Relaxed structures: R3m NiS(02-21) on Pm-3m ScF3(110)

2 cells of NiS(02-21) on 3 of ScF3(110), with [01-1-4] along [1-11]; the film is strained by +4.3% and +1.7% in the plane and −2.2% along its normal. The learned potential PET-MAD placed the film on the substrate, for up to three pairs of terminations. DFT then relaxed up to 6 Å on each side of the interface, with the rest of the substrate held and the rest of the film rigid, and the same atoms of each slab alone.

The interface (63 F, 30 Ni, 30 S and 21 Sc atoms), relaxed in r2SCAN+rVV10:
144
Lattice="4.0316 5.7015 0 -8.0631 5.7015 0 0 0 46.08" pbc="T T F"
F 0 0.717 7.028
F -4.032 6.419 7.028
F 0 6.419 7.028
Sc 0.005 0.013 8.716
F -6.043 5.467 8.745
F -2.011 5.467 8.745
F 2.02 5.467 8.745
Sc -4.026 5.714 8.716
Sc 0.005 5.714 8.716
F -4.032 4.084 9.947
F -0.001 4.084 9.947
F -4.032 9.786 9.947
F 0.001 1.382 10.121
F -4.03 7.084 10.121
F 0.001 7.084 10.121
Sc -4.029 2.854 11.507
F -2.013 2.85 11.532
Sc 0.003 2.854 11.507
F -6.045 8.552 11.532
Sc -4.029 8.555 11.507
F -2.013 8.552 11.532
F 0 1.425 12.924
F -4.032 4.276 12.924
F 0 4.276 12.924
F -4.032 7.127 12.924
F 0 7.127 12.924
F -4.032 9.978 12.924
Sc 0 0 14.349
F -6.047 5.702 14.349
Sc -4.032 5.702 14.349
F -2.016 5.702 14.349
Sc 0 5.702 14.349
F 2.016 5.702 14.349
F 0 1.425 15.774
F -4.032 4.276 15.774
F 0 4.276 15.774
F -4.032 7.127 15.774
F 0 7.127 15.774
F -4.032 9.978 15.774
Sc -4.032 2.851 17.2
F -2.016 2.851 17.2
Sc 0 2.851 17.2
F 2.016 2.851 17.2
Sc -4.032 8.552 17.2
F -2.016 8.552 17.2
F 0 1.425 18.625
F -4.032 4.276 18.625
F 0 4.276 18.625
F -4.032 7.127 18.625
F 0 7.127 18.625
F -4.032 9.978 18.625
Sc 0 0 20.05
F -6.047 5.702 20.05
Sc -4.032 5.702 20.05
F -2.016 5.702 20.05
Sc 0 5.702 20.05
F 2.016 5.702 20.05
F 0 1.425 21.476
F -4.032 4.276 21.476
F 0 4.276 21.476
F -4.032 7.127 21.476
F 0 7.127 21.476
F -4.032 9.978 21.476
F -2.015 2.821 22.929
Sc 0.003 2.882 22.916
F -6.041 8.523 22.893
Sc -4.022 8.519 22.872
Sc -0.007 8.553 22.907
F -2.021 8.672 22.865
F -0.232 6.957 24.091
F -3.87 7.006 24.208
F -4.097 9.911 24.317
F 0.049 1.555 24.428
F 0.017 4.249 24.407
F -3.98 4.147 24.457
F -6.068 5.655 25.42
F 2.055 5.841 25.463
Sc -4.024 11.356 25.615
Sc -4.05 5.73 25.743
Sc 0.033 5.825 25.712
F -2.008 5.574 25.948
F 0.284 7.564 26.572
F -4.407 7.295 26.846
F -4.178 10.194 27.158
S 0.873 4.854 28.146
S -4.993 4.708 28.158
S 0.32 1.41 28.536
Ni -5.531 6.774 28.511
Ni 0.216 6.882 28.471
S -1.927 7.029 28.729
Ni 3.156 5.077 28.934
Ni -0.598 3.431 29.071
Ni -2.652 9.117 29.093
Ni -3.045 5.013 29.171
S -2.697 2.819 29.397
S -4.796 8.561 29.533
Ni -7.007 5.887 30.26
Ni -0.988 5.851 30.309
S 2.995 5.701 31.014
S -0.225 3.919 31.172
S -2.983 5.684 31.248
S -2.245 9.653 31.157
Ni -1.898 2.176 31.407
Ni -3.975 3.667 31.435
Ni 2.087 3.654 31.415
Ni -3.918 7.884 31.466
S -6.062 7.145 31.896
S 0.019 7.147 31.875
Ni -3.928 10.015 32.743
Ni -1.918 4.295 32.77
S -1.338 2.284 33.591
S -4.02 4.176 33.595
S 2.027 4.176 33.595
S -3.354 7.985 33.591
Ni 0.978 2.065 33.867
Ni -4.997 6.291 33.866
Ni 1.05 6.291 33.866
Ni -1.038 7.766 33.867
S -7.069 5.574 34.37
S -1.022 5.574 34.37
Ni -3.004 2.766 35.118
Ni -5.02 8.468 35.118
S 0.968 2.635 36.024
S -4.452 6.468 36.021
S 1.596 6.468 36.021
S -1.048 8.336 36.024
Ni -0.113 0.583 36.334
Ni -6.027 4.764 36.333
Ni 0.021 4.764 36.333
Ni -2.128 6.285 36.334
S -2.074 4.085 36.659
S -4.09 9.787 36.659
Ni -6.113 6.92 37.646
Ni -0.066 6.92 37.646
Ni -1.137 3.168 38.406
Ni -3.246 4.661 38.412
Ni 2.802 4.661 38.412
Ni -3.152 8.87 38.406
S -0.205 1.134 38.508
S -5.472 4.862 38.505
S 0.575 4.862 38.505
S -2.221 6.836 38.508
S -3.107 2.619 39.033
S -5.123 8.321 39.033

The strained slab of R3m NiS(02-21) alone (30 Ni and 30 S atoms), relaxed in r2SCAN+rVV10:
60
Lattice="4.0316 5.7015 0 -8.0631 5.7015 0 0 0 24" pbc="T T F"
S -4.764 4.366 6.569
S 1.286 4.366 6.564
S -7.287 6.676 6.93
S -1.242 6.673 6.931
Ni -5.141 6.335 7.182
Ni 0.905 6.335 7.175
Ni -0.036 2.935 7.497
Ni -2.05 8.633 7.505
S -2.198 2.563 7.594
Ni -2.965 4.715 7.629
Ni 3.082 4.714 7.63
S -4.213 8.266 7.593
Ni -6.982 5.823 8.872
Ni -0.937 5.822 8.877
S -0.166 3.855 9.498
S -2.994 5.702 9.536
S 3.056 5.703 9.537
S -2.183 9.558 9.502
Ni -1.821 2.24 9.804
Ni -3.837 7.942 9.803
Ni -3.997 3.746 9.89
Ni 2.052 3.747 9.889
S -5.951 7.207 10.28
S 0.097 7.207 10.281
Ni -1.908 4.398 11.123
Ni -3.924 10.099 11.125
S -1.301 2.375 11.991
S -3.982 4.268 11.995
S 2.065 4.268 11.995
S -3.316 8.077 11.991
Ni 1.016 2.156 12.267
Ni -4.96 6.382 12.266
Ni 1.088 6.382 12.266
Ni -1 7.858 12.267
S -7.032 5.666 12.77
S -0.984 5.666 12.77
Ni -2.967 2.858 13.518
Ni -4.982 8.56 13.518
S 1.005 2.726 14.424
S -4.414 6.56 14.421
S 1.634 6.56 14.421
S -1.01 8.428 14.424
Ni -0.075 0.675 14.735
Ni -5.989 4.856 14.733
Ni 0.058 4.856 14.733
Ni -2.091 6.376 14.735
S -2.036 4.177 15.059
S -4.052 9.879 15.059
Ni -6.076 7.011 16.046
Ni -0.028 7.011 16.046
Ni -1.099 3.26 16.806
Ni -3.208 4.753 16.812
Ni 2.839 4.753 16.812
Ni -3.115 8.961 16.806
S -0.168 1.226 16.908
S -5.434 4.954 16.905
S 0.613 4.954 16.905
S -2.183 6.927 16.908
S -3.069 2.711 17.433
S -5.085 8.413 17.433
